Relaxed structures: R3m GeTe(11-20) on R-3m YOF(01-12)

4 cells of GeTe(11-20) on 4 of YOF(01-12), with [1-102] along [2-1-10]; the film is strained by +2.0% and −4.9% in the plane and −0.6% along its normal. The learned potential PET-MAD placed the film on the substrate, for up to three pairs of terminations. DFT then relaxed up to 6 Å on each side of the interface, with the rest of the substrate held and the rest of the film rigid, and the same atoms of each slab alone.

The interface (48 F, 44 Ge, 48 O, 44 Te and 48 Y atoms), relaxed in r2SCAN+rVV10:
232
Lattice="-7.5721 0 0 -3.786 -13.2939 0 0 0 53.76" pbc="T T F"
F -9.465 -12.043 6.61
F -5.679 -12.043 6.61
F -5.679 -5.396 6.61
F -1.893 -5.396 6.61
O -7.57 -8.69 6.751
O -3.784 -8.69 6.751
O -7.57 -2.043 6.751
O -3.784 -2.043 6.751
Y -7.569 -10.752 7.498
Y -3.783 -10.752 7.498
Y -9.464 -7.781 7.514
Y -5.678 -7.781 7.514
Y -7.569 -4.105 7.498
Y -3.783 -4.105 7.498
Y -5.678 -1.134 7.514
Y -1.892 -1.134 7.514
F -7.572 -13.019 8.228
F -3.786 -13.019 8.228
F -7.572 -6.372 8.228
F -3.786 -6.372 8.228
O -9.463 -9.928 8.338
O -5.677 -9.928 8.338
O -5.677 -3.281 8.338
O -1.891 -3.281 8.338
O -9.464 -7.559 9.767
O -5.678 -7.559 9.767
O -5.678 -0.912 9.767
O -1.892 -0.912 9.767
F -7.569 -11.019 9.851
F -3.783 -11.019 9.851
F -7.569 -4.372 9.851
F -3.783 -4.372 9.851
Y -9.465 -9.687 10.555
Y -5.679 -9.687 10.555
Y -7.572 -6.671 10.629
Y -3.786 -6.671 10.629
Y -5.679 -3.04 10.555
Y -1.893 -3.04 10.555
Y -7.572 -0.025 10.629
Y -3.786 -0.025 10.629
F -9.464 -11.979 11.325
F -5.678 -11.979 11.325
F -5.678 -5.332 11.325
F -1.893 -5.332 11.325
O -7.572 -8.802 11.401
O -3.786 -8.802 11.401
O -7.572 -2.155 11.401
O -3.786 -2.155 11.401
O -7.572 -13.113 12.898
O -3.786 -13.113 12.898
O -7.572 -6.466 12.898
O -3.786 -6.466 12.898
F -9.465 -9.96 12.958
F -5.679 -9.96 12.958
F -5.679 -3.313 12.958
F -1.893 -3.313 12.958
Y -7.572 -8.613 13.646
Y -3.786 -8.613 13.646
Y -7.572 -1.966 13.646
Y -3.786 -1.966 13.646
Y -9.465 -12.229 13.748
Y -5.679 -12.229 13.748
Y -5.679 -5.582 13.748
Y -1.893 -5.582 13.748
F -7.572 -10.882 14.436
F -3.786 -10.882 14.436
F -7.572 -4.235 14.436
F -3.786 -4.235 14.436
O -9.465 -7.728 14.495
O -5.679 -7.728 14.495
O -5.679 -1.081 14.495
O -1.893 -1.081 14.495
O -9.465 -12.035 15.995
O -5.679 -12.035 15.995
O -5.679 -5.388 15.995
O -1.893 -5.388 15.995
F -7.572 -8.882 16.054
F -3.786 -8.882 16.054
F -7.572 -2.235 16.054
F -3.786 -2.235 16.054
Y -9.465 -7.534 16.742
Y -5.679 -7.534 16.742
Y -5.679 -0.887 16.742
Y -1.893 -0.887 16.742
Y -7.572 -11.151 16.844
Y -3.786 -11.151 16.844
Y -7.572 -4.504 16.844
Y -3.786 -4.504 16.844
F -9.465 -9.803 17.532
F -5.679 -9.803 17.532
F -5.679 -3.156 17.532
F -1.893 -3.156 17.532
O -7.572 -6.65 17.592
O -3.786 -6.65 17.592
O -7.572 -0.003 17.592
O -3.786 -0.003 17.592
O -7.569 -10.956 19.094
O -3.776 -10.944 19.083
O -7.581 -4.306 19.087
O -3.795 -4.312 19.098
F -9.493 -7.8 19.154
F -5.652 -7.805 19.16
F -5.663 -1.156 19.158
F -1.918 -1.17 19.16
Y -7.575 -13.1 19.847
Y -3.766 -13.089 19.825
Y -7.574 -6.451 19.846
Y -3.803 -6.444 19.842
Y -5.685 -10.072 19.934
Y -1.895 -3.426 19.929
Y -9.444 -10.071 19.952
Y -5.7 -3.439 19.965
F -7.577 -8.663 20.622
F -7.575 -2.064 20.622
O -9.469 -12.2 20.695
O -5.653 -12.225 20.657
F -3.767 -8.779 20.691
O -5.702 -5.564 20.703
O -1.896 -5.575 20.693
F -3.816 -2.12 20.694
O -9.337 -9.881 22.197
O -5.781 -9.881 22.152
F -3.846 -6.731 22.182
O -5.8 -3.255 22.216
O -1.832 -3.222 22.154
F -7.515 -0.103 22.213
F -3.795 -0.04 22.188
F -7.559 -6.673 22.318
Y -5.609 -12.043 22.872
Y -1.959 -5.376 22.908
Y -9.474 -12.027 22.955
Y -3.78 -9.007 22.984
Y -5.664 -5.382 22.999
Y -3.78 -2.371 23.028
Y -7.612 -2.292 23.004
Y -7.563 -8.946 23.066
O -3.774 -11.067 23.524
F -9.54 -7.588 23.628
O -3.8 -4.474 23.552
F -1.888 -0.945 23.587
F -5.638 -7.754 23.7
F -5.63 -1.044 23.684
O -7.504 -11.267 23.939
O -7.676 -4.417 24.03
Ge -6.696 -11.205 25.729
Ge -7.894 -4.3 25.961
Te -2.651 -2.838 26.098
Te -8.33 -9.247 26.206
Te -11.206 -12.847 26.275
Te -5.549 -6.074 26.365
Ge -3.558 -7.85 26.465
Ge -5.377 -1.242 26.589
Ge -1.545 -1.23 28.015
Te -7.538 -12.81 28.099
Te -1.855 -6.177 28.072
Ge -7.211 -7.825 28.232
Ge -10.146 -11.297 28.284
Te -4.651 -9.464 28.329
Ge -4.401 -4.555 28.314
Te -6.548 -2.815 28.45
Te -8.425 -9.459 30.338
Ge -8.403 -4.688 30.344
Te -2.744 -2.803 30.34
Te -3.709 -12.785 30.372
Ge -6.468 -11.311 30.381
Ge -3.559 -7.953 30.405
Te -5.593 -6.133 30.394
Ge -5.442 -1.291 30.466
Te -7.534 -12.822 32.454
Ge -10.176 -11.295 32.453
Te -4.694 -9.498 32.454
Ge -7.337 -7.971 32.453
Te -1.855 -6.175 32.454
Ge -4.497 -4.648 32.453
Te -6.587 -2.851 32.454
Ge -1.658 -1.325 32.453
Te -3.748 -12.822 34.529
Ge -6.39 -11.295 34.528
Te -8.48 -9.498 34.529
Ge -3.551 -7.971 34.528
Te -5.641 -6.175 34.529
Ge -8.283 -4.648 34.528
Te -2.801 -2.851 34.529
Ge -5.444 -1.325 34.528
Te -7.534 -12.822 36.604
Ge -10.176 -11.295 36.603
Te -4.694 -9.498 36.604
Ge -7.337 -7.971 36.603
Te -1.855 -6.175 36.604
Ge -4.497 -4.648 36.603
Te -6.587 -2.851 36.604
Ge -1.658 -1.325 36.603
Te -3.748 -12.822 38.68
Ge -6.39 -11.295 38.678
Te -8.48 -9.498 38.68
Ge -3.551 -7.971 38.678
Te -5.641 -6.175 38.68
Ge -8.283 -4.648 38.678
Te -2.801 -2.851 38.68
Ge -5.444 -1.325 38.678
Te -7.534 -12.822 40.755
Ge -10.176 -11.295 40.754
Te -4.694 -9.498 40.755
Ge -7.337 -7.971 40.754
Te -1.855 -6.175 40.755
Ge -4.497 -4.648 40.754
Te -6.587 -2.851 40.755
Ge -1.658 -1.325 40.754
Ge -6.412 -11.232 42.717
Ge -3.572 -7.909 42.717
Ge -8.305 -4.586 42.717
Ge -5.465 -1.262 42.717
Te -3.694 -12.764 42.849
Te -8.426 -9.441 42.849
Te -5.587 -6.117 42.849
Te -2.747 -2.794 42.849
Te -7.481 -12.793 44.894
Te -4.641 -9.47 44.894
Te -1.802 -6.146 44.894
Te -6.534 -2.823 44.894
Ge -10.023 -11.2 45.168
Ge -7.183 -7.876 45.168
Ge -4.344 -4.553 45.168
Ge -1.504 -1.229 45.168
Ge -6.277 -11.067 46.685
Ge -3.438 -7.744 46.685
Ge -8.17 -4.42 46.685
Ge -5.331 -1.097 46.685
Te -3.67 -12.781 47.062
Te -8.403 -9.458 47.062
Te -5.563 -6.134 47.062
Te -2.724 -2.811 47.062

The strained slab of R3m GeTe(11-20) alone (44 Ge and 44 Te atoms), relaxed in r2SCAN+rVV10:
88
Lattice="-7.5721 0 0 -3.786 -13.2939 0 0 0 34.56" pbc="T T F"
Te -3.635 -12.753 6.834
Te -8.367 -9.43 6.834
Te -5.527 -6.106 6.834
Te -2.688 -2.783 6.834
Ge -6.266 -11.027 7.154
Ge -3.426 -7.704 7.154
Ge -8.159 -4.38 7.154
Ge -5.319 -1.057 7.154
Ge -10.014 -11.172 8.736
Ge -7.174 -7.849 8.736
Ge -4.335 -4.525 8.736
Ge -1.495 -1.202 8.736
Te -7.468 -12.764 8.947
Te -4.628 -9.441 8.947
Te -1.789 -6.117 8.947
Te -6.521 -2.794 8.947
Te -3.681 -12.728 11.023
Te -8.413 -9.405 11.023
Te -5.574 -6.081 11.023
Te -2.734 -2.758 11.023
Ge -6.433 -11.21 11.154
Ge -3.593 -7.886 11.154
Ge -8.326 -4.563 11.154
Ge -5.486 -1.239 11.154
Te -7.535 -12.794 13.132
Ge -10.178 -11.267 13.131
Te -4.696 -9.471 13.132
Ge -7.338 -7.944 13.131
Te -1.856 -6.147 13.132
Ge -4.498 -4.62 13.131
Te -6.589 -2.824 13.132
Ge -1.659 -1.297 13.131
Te -3.749 -12.794 15.207
Ge -6.391 -11.267 15.206
Te -8.482 -9.471 15.207
Ge -3.552 -7.944 15.206
Te -5.642 -6.147 15.207
Ge -8.284 -4.62 15.206
Te -2.803 -2.824 15.207
Ge -5.445 -1.297 15.206
Te -7.535 -12.794 17.283
Ge -10.178 -11.267 17.281
Te -4.696 -9.471 17.283
Ge -7.338 -7.944 17.281
Te -1.856 -6.147 17.283
Ge -4.498 -4.62 17.281
Te -6.589 -2.824 17.283
Ge -1.659 -1.297 17.281
Te -3.749 -12.794 19.358
Ge -6.391 -11.267 19.356
Te -8.482 -9.471 19.358
Ge -3.552 -7.944 19.356
Te -5.642 -6.147 19.358
Ge -8.284 -4.62 19.356
Te -2.803 -2.824 19.358
Ge -5.445 -1.297 19.356
Te -7.535 -12.794 21.433
Ge -10.178 -11.267 21.432
Te -4.696 -9.471 21.433
Ge -7.338 -7.944 21.432
Te -1.856 -6.147 21.433
Ge -4.498 -4.62 21.432
Te -6.589 -2.824 21.433
Ge -1.659 -1.297 21.432
Ge -6.413 -11.205 23.395
Ge -3.574 -7.881 23.395
Ge -8.306 -4.558 23.395
Ge -5.467 -1.234 23.395
Te -3.695 -12.737 23.527
Te -8.428 -9.413 23.527
Te -5.588 -6.09 23.527
Te -2.749 -2.766 23.527
Te -7.482 -12.765 25.572
Te -4.643 -9.442 25.572
Te -1.803 -6.118 25.572
Te -6.536 -2.795 25.572
Ge -10.024 -11.172 25.846
Ge -7.185 -7.848 25.846
Ge -4.345 -4.525 25.846
Ge -1.506 -1.201 25.846
Ge -6.279 -11.04 27.363
Ge -3.439 -7.716 27.363
Ge -8.172 -4.393 27.363
Ge -5.332 -1.069 27.363
Te -3.671 -12.754 27.74
Te -8.404 -9.43 27.74
Te -5.564 -6.107 27.74
Te -2.725 -2.783 27.74
